Relaxed structures: amorphous Ta59Al28Ge13 oxide

A learned potential made each cell by melting and quenching, and DFT then relaxed it at 0 K.

A cell of the glass, with its volume free (Al9Ge4O69Ta19), relaxed in r2SCAN+rVV10:
101
Lattice="11.0423 0 0 0 11.0423 0 0 0 11.0423" pbc="T T T"
O 3.533 4.736 0.081
O 1.523 7.005 0.185
Ta 5.478 8.654 0.169
O 8.234 2.981 0.296
O 1.771 2.719 0.482
O 4.478 6.941 0.5
O 10.235 9.469 0.735
O 10.634 1.036 0.907
Al 8.634 1.358 0.879
O 4.245 1.743 0.894
Al 5.304 0.428 1.257
O 10.05 6.239 1.358
Ta 3.048 6.104 1.613
O 6.882 0.985 1.674
O 6.563 8.189 1.736
Ge 1.189 3.361 1.968
O 4.736 9.868 1.976
O 1.481 10.303 2.047
O 1.428 5.129 2.132
O 10.51 3.479 2.193
O 2.714 7.811 2.274
Ta 10.694 10.779 2.457
O 9.027 0.899 2.603
Ta 10.279 5.252 2.982
O 4.037 5.439 2.992
Ta 2.945 9.632 3.011
O 2.013 2.514 3.204
O 8.499 4.907 3.291
O 9.67 9.397 3.312
Ge 7.453 1.038 3.476
Ta 6.196 8.822 3.486
O 3.487 0.358 3.717
O 6.917 2.718 3.721
O 6.429 10.618 3.806
O 10.481 6.96 3.945
O 4.535 8.266 4.023
O 0.199 0.424 4.121
O 0.284 4.545 4.508
O 7.605 8.088 4.584
O 2.181 9.105 4.607
Al 4.28 5.169 4.698
Ta 2.922 1.883 4.751
Ta 7.448 4.213 4.787
Ta 9.503 8.266 4.809
O 5.995 5.277 4.924
O 3.779 3.505 4.981
O 8.106 0.815 5.121
Al 3.335 8.204 5.61
O 3.572 6.417 5.711
O 1.269 2.152 5.84
O 8.755 5.33 5.799
O 10.276 9.7 5.835
Al 0.006 0.385 5.9
Ge 0.755 3.876 5.99
O 4.584 9.343 6.196
O 3.846 1.081 6.272
O 7.528 3.085 6.314
O 10.256 7.441 6.617
Ta 8.031 1.354 6.935
O 9.863 1.129 6.986
O 2.045 7.851 6.992
O 1.161 10.573 6.994
O 1.783 4.79 7.096
O 10.505 3.891 7.198
Ta 4.742 10.825 7.256
O 6.63 0.045 7.354
Al 2.946 6.13 7.384
Ta 0.421 8.939 7.427
Ta 9.323 5.871 7.483
O 7.851 6.919 7.869
O 4.481 5.272 8.04
O 9.892 9.595 8.548
O 3.701 9.901 8.495
O 7.538 2.177 8.704
O 10.995 5.978 8.7
Ta 0.544 3.917 8.918
O 8.787 4.606 8.91
O 4.352 1.319 9.149
O 2.331 3.398 9.12
O 3.047 6.711 9.137
O 0.89 8.629 9.34
O 10.958 2.254 9.421
Al 7.403 7.183 9.538
O 5.56 7.565 9.527
Ta 7.428 3.624 9.83
Ta 4.788 5.641 9.824
O 5.392 3.618 9.988
Ge 2.364 8.048 10.011
Al 3.663 10.81 9.964
O 9.202 7.362 10.095
O 6.791 5.591 10.162
O 2.234 0.668 10.308
Ta 9.157 9.565 10.288
Ta 3.644 2.6 10.364
O 7.325 8.815 10.409
O 8.521 0.222 10.576
Al 0.771 1.45 10.729
O 0.109 4.608 10.679
Ta 10.79 6.458 10.686
O 5.343 10.56 10.745
O 3.401 9.156 10.855

A cell of the glass, with its volume free (Al9Ge4O69Ta19), relaxed in r2SCAN+rVV10:
101
Lattice="11.1427 0 0 0 11.1427 0 0 0 11.1427" pbc="T T T"
O 7.803 1.642 0.15
Al 4.359 10.424 0.13
O 9.733 10.779 0.133
Al 7.717 11 0.136
O 5.798 5.523 0.227
O 3.62 8.871 0.217
O 0.692 7.536 0.28
O 3.463 0.688 0.697
O 6.009 10.697 0.669
O 2.521 3.425 0.82
Ta 2.438 7.583 0.851
O 8.423 4.534 1.193
Ta 7.024 6.524 1.326
O 6.383 8.203 1.506
O 0.089 4.488 1.616
Al 9.906 10.442 1.889
O 8.145 10.551 1.891
Al 1.79 4.465 1.963
O 2.514 6.075 2.153
O 2.068 8.68 2.39
O 8.601 6.634 2.625
O 4.468 9.968 2.634
Ta 6.388 10.086 2.635
O 10.881 0.527 2.669
Ta 9.874 5.133 2.702
O 10.309 8.945 2.692
O 6.296 6.008 3.134
O 6.314 0.492 3.712
O 2.143 4.286 3.697
O 11.076 6.319 3.667
O 4.012 7.423 3.728
Ta 3.217 9.266 3.844
O 6.892 8.823 3.945
O 9.561 3.903 4.018
O 2.238 10.861 4.118
O 4.106 2.31 4.314
Ta 2.771 6.151 4.262
Ta 10.778 8.182 4.325
Ta 0.508 0.472 4.356
Ta 7.195 6.985 4.448
O 7.026 3.061 4.549
O 1.755 7.9 4.845
O 1.258 2.09 4.933
Al 2.665 3.087 4.859
Ta 5.725 1.832 5.012
O 9.011 7.775 5.022
O 0.022 9.883 5.082
O 4.138 5.246 5.178
Al 8.361 3.83 5.343
O 10.063 0.979 5.443
O 8.14 5.579 5.552
O 4.143 9.334 5.565
O 6.07 7.199 5.941
O 2.007 5.823 6.235
O 5.47 0.403 6.27
O 10.903 7.559 6.408
O 2.875 3.53 6.599
Al 9.307 6.654 6.56
Ge 4.958 8.309 6.7
O 5.622 2.927 6.815
O 8.57 2.88 6.828
Al 3.677 5.259 6.914
Ta 9.524 1.298 7.132
Ta 1.552 7.533 7.056
O 8.072 0.066 7.167
O 2.069 0.712 7.231
O 10.105 5.208 7.26
O 3.726 7.168 7.3
O 11.084 2.559 7.617
O 2.111 9.279 7.576
Ge 6.407 11.029 7.631
O 8.3 7.353 7.823
O 6.028 9.293 7.78
Ta 1.872 2.489 7.875
O 10.407 0.133 8.475
O 4.622 4.937 8.514
Ta 5.567 2.943 8.672
O 1 6.974 8.705
O 3.662 2.494 8.79
Ta 10.695 4.343 8.767
Ta 2.242 10.728 8.801
O 6.2 1.135 8.855
O 1.414 4.143 8.92
Ta 7.581 8.101 9.345
O 7.109 3.92 9.401
O 5.801 7.36 9.364
O 3.949 10.7 9.485
O 9.87 8.521 9.557
O 1.761 1.432 9.661
O 9.688 3.028 9.83
O 7.647 9.955 9.814
Ge 10.436 10.168 9.802
O 10.226 5.615 10.044
Ge 4.814 6.035 9.968
Al 10.954 7.188 9.986
O 1.033 9.965 10.053
O 5.066 2.826 10.698
O 3.257 6.335 10.657
Ta 3.298 2.206 10.835
Ta 8.164 3.361 10.847
O 8.045 7.093 10.858

A cell of the glass, with its volume free (Al9Ge4O69Ta19), relaxed in r2SCAN+rVV10:
101
Lattice="11.2599 0 0 0 11.2599 0 0 0 11.2599" pbc="T T T"
O 10.033 6.396 0.137
Al 10.472 8.071 0.149
O 4.686 7.158 0.213
O 5.841 3.389 0.338
O 3.437 9.994 0.26
O 1.768 1.977 0.431
O 3.46 4.148 0.438
Ta 9.008 4.917 0.411
O 7.264 5.707 0.385
Ge 4.326 2.542 0.452
Ta 1.296 3.821 0.519
O 10.696 3.78 0.508
Ta 5.401 5.372 0.494
O 0.853 8.185 0.765
O 8.228 0.176 0.94
O 6.152 9.394 1.068
Ta 4.401 8.804 1.242
O 9.258 8.773 1.161
O 1.329 5.522 1.401
O 1.58 0.027 1.68
O 3.959 1.699 1.943
O 8.54 3.977 2.07
Ta 1.418 7.188 2.221
Al 2.261 1.631 2.314
O 3.234 7.498 2.256
O 5.522 5.644 2.37
O 1.434 3.154 2.618
Ta 8.541 0.274 2.698
O 8.161 6.746 2.732
O 10.17 10.34 2.832
Ta 9.217 8.226 2.941
O 10.808 7.309 3.011
O 4.168 9.78 3.038
O 9.867 1.653 3.24
Ta 0.746 10.558 3.23
O 7.382 1.703 3.344
O 1.476 8.949 3.376
O 7.64 9.986 3.434
Al 6.72 6.164 3.52
Ta 8.892 3.261 3.726
O 2.154 0.629 3.985
Al 0.898 3.959 4.081
O 10.407 4.191 4.174
O 1.689 5.585 4.157
O 5.196 0.737 4.424
O 7.355 4.732 4.409
O 6.595 7.599 4.592
Ta 3.881 10.761 4.564
Al 6.603 1.562 4.947
O 9.255 8.812 4.903
O 0.233 10.695 5.128
Ta 7.098 9.252 5.271
O 1.185 2.873 5.438
O 8.011 2.689 5.613
O 0.665 7.886 5.571
O 7.505 0.162 5.741
O 5.551 2.905 5.751
Ta 1.916 6.604 5.757
Al 10.762 9.151 5.774
O 5.269 9.708 5.751
O 2.829 9.9 5.92
Ge 6.823 4.203 6.025
O 3.54 7.367 6.092
Ta 1.197 1.081 6.165
O 3.219 1.179 6.215
O 10.419 1.342 6.339
O 5.713 5.477 6.593
Ta 8.78 0.947 7.018
Ge 4.224 2.432 6.957
O 7.648 8.894 6.99
O 1.353 5.604 7.197
Ta 3.905 9.025 7.311
O 3.221 3.765 7.438
O 7.848 4.755 7.419
O 10.513 8.884 7.472
O 0.945 10.863 7.476
O 1.272 1.976 7.878
O 10.648 3.99 7.856
Ta 1.334 3.85 8.044
O 5.287 1.806 8.135
O 5.273 7.845 8.071
O 9.002 10.793 8.138
Ta 6.336 6.31 8.222
O 8.375 2.218 8.313
O 2.275 8.536 8.325
Ge 9.026 3.829 8.364
O 4.26 10.474 8.397
Ta 8.808 8.804 8.609
O 8.079 7.019 8.68
Ta 0.784 9.588 8.767
Al 4.968 0.562 9.318
O 5.607 5.429 9.616
O 10.512 8.715 9.797
O 1.439 4.181 9.853
O 8.69 4.229 9.986
O 7.919 9.315 10.1
O 1.252 10.713 10.144
O 6.298 0.217 10.261
O 3.787 1.266 10.495
Al 2.386 0.221 11.24
Al 7.123 10.387 11.23

A cell of the glass, with its volume free (Al9Ge4O69Ta19), relaxed in r2SCAN+rVV10:
101
Lattice="11.0949 0 0 0 11.0949 0 0 0 11.0949" pbc="T T T"
Al 10.472 5.372 0.147
O 6.277 2.594 0.473
O 10.647 1.906 0.763
O 8.389 8.885 0.91
Al 9.035 10.52 0.916
O 4.019 9.377 1.004
O 9.255 6.094 1.196
Ta 7.692 7.294 1.402
O 5.776 6.728 1.475
O 3.014 4.887 1.568
O 7.941 0.497 1.729
O 2.14 11.087 1.659
Ge 6.546 1.457 1.76
O 0.219 4.97 1.757
O 10.575 10.547 1.795
O 1.873 2.356 2.138
O 5.016 0.645 2.344
Ge 1.664 4.073 2.279
Ta 0.305 1.265 2.361
O 11.073 7.795 2.532
Ta 3.515 10.097 2.671
O 6.718 8.417 2.929
Ta 10.263 6.223 3.031
Al 11.048 9.468 3.173
O 6.539 2.407 3.312
Ta 5.402 6.887 3.326
O 8.503 6.985 3.271
O 9.098 4.405 3.415
O 1.917 9.216 3.479
O 10.724 2.42 3.634
O 6.342 5.136 3.554
O 4.16 8.483 3.644
O 3.763 5.95 3.692
Al 4.891 1.583 3.925
O 9.47 9.376 4.042
O 0.388 11.075 3.997
O 3.885 3.001 4.124
O 1.489 4.327 4.056
Ta 7.597 3.931 4.262
O 3.942 10.998 4.382
Ta 7.906 8.581 4.619
O 10.633 6.387 4.844
Ta 3.444 4.593 4.93
Al 0.357 3.229 5.082
O 6.197 7.218 5.079
Ta 2.804 8.603 5.258
O 6.793 9.965 5.25
O 5.534 1.282 5.538
Ge 0.684 0.234 5.733
O 7.852 2.563 5.719
Al 5.183 10.52 5.732
O 1.273 1.869 5.777
O 2.502 6.82 5.776
O 7.79 5.11 5.85
O 4.943 4.808 6.021
O 8.682 7.59 6.047
O 10.358 4.163 6.101
O 1.674 9.88 6.075
O 4.293 9.052 6.209
Al 6.274 5.932 6.281
O 2.221 4.372 6.483
Ta 9.754 5.908 6.547
O 10.46 11.059 6.804
Ta 6.825 1.622 6.92
Al 1.971 6.182 7.369
O 0.219 6.393 7.537
O 5.428 11.015 7.466
O 7.95 0.336 7.593
O 6.1 6.521 7.894
Ge 2.485 3.464 8.027
O 2.259 7.734 8.249
O 0.903 2.927 8.344
O 8.822 6.25 8.27
O 3.837 2.485 8.413
O 6.423 2.659 8.422
Ta 9.513 10.778 8.494
O 10.558 9.091 8.624
O 7.646 9.18 8.603
O 2.658 5.136 8.727
O 9.978 1.484 8.962
Ta 7.408 7.261 8.965
Ta 5.904 10.12 9.043
Ta 0.811 8.041 9.36
O 3.943 9.975 9.617
O 5.721 8.329 9.898
Ta 5.212 2.377 9.964
Ta 11.09 2.573 10.015
O 6.231 0.468 10.069
O 1.32 0.906 10.106
O 9.987 4.057 10.249
O 9.191 10.668 10.313
O 4.625 4.166 10.386
O 0.304 6.605 10.438
O 1.629 9.271 10.528
Al 4.114 8.403 10.598
Ta 3.036 5.06 10.747
O 7.495 6.578 10.665
O 3.257 6.919 10.729
O 3.905 1.296 10.81
O 1.551 3.829 10.764
Ta 2.601 10.976 10.825

A cell of the glass, with its volume free (Al9Ge5O71Ta19), relaxed in r2SCAN+rVV10:
104
Lattice="11.2277 0 0 0 11.2277 0 0 0 11.2277" pbc="T T T"
O 5.18 4.565 0.009
O 1.332 5.016 0.036
O 7.827 5.746 0.229
Al 2.36 8.09 0.555
O 11.223 10.858 0.566
Ta 3.907 11.1 0.612
O 4.057 1.704 0.958
O 1.208 2.611 1.056
O 3.298 6.685 1.11
O 10.301 6.312 1.201
Ta 8.787 2.06 1.289
O 7.627 9.682 1.504
O 9.068 3.83 1.559
O 3.278 4.157 1.819
Al 8.776 5.608 1.792
O 2.252 0.309 1.993
O 1.669 8.844 1.977
O 4.285 9.811 1.967
Ta 2.65 2.277 2.234
Ta 0.537 10.251 2.227
O 7.125 1.764 2.292
O 7.981 7.104 2.411
O 10.176 9.195 2.597
O 9.902 1.435 2.703
Ta 3.673 5.974 2.889
O 5.489 5.716 3.103
Ta 8.381 8.874 3.076
O 4.202 2.103 3.425
O 8.218 5.087 3.617
O 3.668 7.697 3.635
Ta 5.923 1.565 3.75
O 2.099 5.445 3.745
O 1.332 2.42 3.76
O 6.31 8.291 3.822
Ta 4.724 9.287 3.752
O 5.854 10.96 3.822
Al 6.964 6.513 3.894
O 0.365 11.06 3.997
Ta 11.024 1.581 4.365
O 8.307 10.201 4.421
O 6.729 2.915 4.78
O 8.459 7.524 4.79
Ge 8.131 3.948 4.911
O 9.549 2.851 5.067
O 3.677 3.904 5.249
Al 2.251 4.876 5.344
O 3.839 9.932 5.253
O 6.475 5.816 5.484
O 4.954 1.296 5.886
Ge 7.916 10.345 6.146
O 8.408 0.8 6.269
O 0.069 1.491 6.266
O 1.013 4.139 6.302
O 2.493 6.312 6.287
Ge 4.268 2.82 6.435
Ge 8.917 7.521 6.489
Al 4.68 10.846 6.484
O 10.259 6.443 6.619
O 6.261 10.106 6.566
O 8.107 4.132 6.681
O 9.041 9.233 6.944
Ta 9.073 2.309 7.218
Al 0.939 2.632 7.314
Al 11.147 5.166 7.331
Ta 6.25 5.455 7.264
O 5.361 3.774 7.401
O 2.842 2.396 7.457
O 4.734 6.467 7.652
O 7.682 6.933 7.664
O 10.493 3.532 7.772
O 3.535 10.897 7.865
Ta 2.769 6.667 8.061
O 2.385 8.469 8.18
O 7.554 2.331 8.396
O 1.078 5.77 8.548
O 9.737 1.038 8.563
O 1.061 2.138 9.065
Ta 2.377 10.117 9.112
O 0.585 10.587 9.125
O 7.013 10.863 9.124
Al 3.143 1.947 9.197
O 7.002 5.222 9.185
O 4.936 1.813 9.27
Al 7.923 6.783 9.541
O 9.648 6.928 9.612
Ta 6.663 1.374 9.729
O 3.441 6.218 9.828
Ta 10.269 0.123 10.107
O 2.842 0.501 10.233
O 2.804 3.373 10.187
O 10.434 4.426 10.246
O 7.032 8.151 10.229
O 9.26 9.756 10.207
Ta 0.593 3.233 10.602
Ta 11.002 6.293 10.734
O 1.049 7.691 10.739
Ge 6.835 4.507 10.798
O 3.134 9.39 10.808
Ta 7.43 9.85 10.81
O 7.27 2.828 11.033
O 8.29 0.625 11.095
O 10.314 1.948 11.061
Ta 3.333 4.913 11.162
O 5.692 11.033 11.189

A cell of the glass, with its volume free (Al9Ge4O69Ta19), relaxed in r2SCAN+rVV10:
101
Lattice="11.0635 0 0 0 11.0635 0 0 0 11.0635" pbc="T T T"
O 7.497 10.957 0.036
O 0.987 8.357 0.136
O 1.384 3.724 0.252
O 2.046 0 0.575
Al 2.678 8.256 0.579
O 10.219 10.26 0.787
O 9.95 2.584 0.896
O 6.6 7.507 0.975
O 4.973 0.591 1.058
O 10.55 5.387 1.163
O 6.306 3.811 1.298
Ta 6.65 0.037 1.664
O 2.381 5.313 1.853
Al 1.606 3.671 2.021
O 3.004 7.975 2.227
O 2.838 2.493 2.447
O 8.057 9.654 2.413
Al 9.759 10.177 2.44
O 7.466 1.452 2.616
O 8.659 4.271 2.57
Al 6.966 4.479 2.711
Ta 7.212 7.81 2.699
O 5.681 9.649 2.738
Ta 9.658 2.49 2.782
Al 9.961 5.591 2.821
O 8.81 6.977 2.793
O 10.018 0.721 3.07
O 0.202 3.441 3.062
Ge 2.281 6.698 3.109
O 6.144 5.947 3.298
O 10.762 9.158 3.335
O 0.478 6.543 3.412
O 2.796 10.809 3.801
Ta 3.307 1.522 3.949
O 6.179 3.535 3.983
O 5.234 0.913 4.119
O 3.338 5.87 4.22
Ge 0.186 8.02 4.462
Ta 4.881 4.926 4.618
O 9.812 5.259 4.576
O 1.956 8.071 4.622
O 6.842 8.253 4.611
Ta 5.922 9.869 4.624
O 8.663 2.674 4.651
Ta 6.934 1.814 4.79
O 1.869 1.872 5.084
O 3.887 3.296 5.095
Al 2.741 9.584 5.054
O 7.319 11.05 5.23
O 4.406 9.349 5.486
Ta 9.339 4.315 6.044
O 10.591 8.369 6.031
O 5.365 5.699 6.149
O 6.284 2.281 6.45
O 1.917 10.068 6.546
O 7.64 4.807 6.569
O 10.248 2.746 6.663
Ta 2.474 2.858 6.667
O 1.505 4.456 6.655
O 3.922 0.971 6.836
O 10.138 5.517 7.25
O 10.517 10.955 7.393
Ta 0.326 9.296 7.55
O 1.575 1.567 7.783
O 3.865 3.266 7.834
O 1.223 7.387 7.822
Ta 6.404 5.682 7.866
Ge 2.89 11.031 7.959
Ta 5.292 1.915 8.123
Ta 0.767 5.625 8.09
O 4.015 9.53 8.13
O 6.317 0.312 8.232
Ta 10.521 1.674 8.232
O 4.826 6.758 8.263
O 7.705 6.893 8.437
O 6.146 3.889 8.511
O 8.781 1.479 8.861
O 1.646 10.1 8.946
O 10.906 3.547 9.071
O 2.314 4.977 9.084
Ta 4.513 8.27 9.332
O 10.539 8.982 9.258
O 3.802 0.838 9.382
Al 7.395 0.697 9.551
O 6.285 8.665 9.726
O 10.983 5.976 9.842
O 0.092 0.999 9.939
O 6.257 2.048 10.003
O 6.369 5.804 10.101
Ge 7.371 7.335 10.296
Al 10.599 7.609 10.437
O 8.425 4.145 10.464
Ta 6.513 3.912 10.55
O 3.368 6.932 10.634
O 4.388 4.075 10.714
Ta 0.567 10.447 10.692
Ta 10.324 4.118 10.832
Ta 2.865 5.011 10.823
O 8.951 7.526 10.931
O 3.809 9.382 10.877
Al 3.698 0.116 11.018
